Relaxed structures: AgY3S3TeSe

In AgY3S3TeSe, every Ag atom was replaced by Na, K or Cu. Each began in the structure of AgY3S3TeSe, and the atoms and the lattice relaxed within its symmetry.

KY3S3TeSe (P-6), held on the lattice of AgY3S3TeSe, relaxed in PBEsol (VASP):
{"group": "P-6", "cell": {"a": 9.333, "c": 4.313}, "sites": [["K", "1b", 0, 0, 0.5], ["S", "3k", 0.0303, 0.3099, 0.5], ["Se", "1c", "1/3", "2/3", 0], ["Te", "1e", "2/3", "1/3", 0], ["Y", "3j", 0.0151, 0.4401, 0]]}
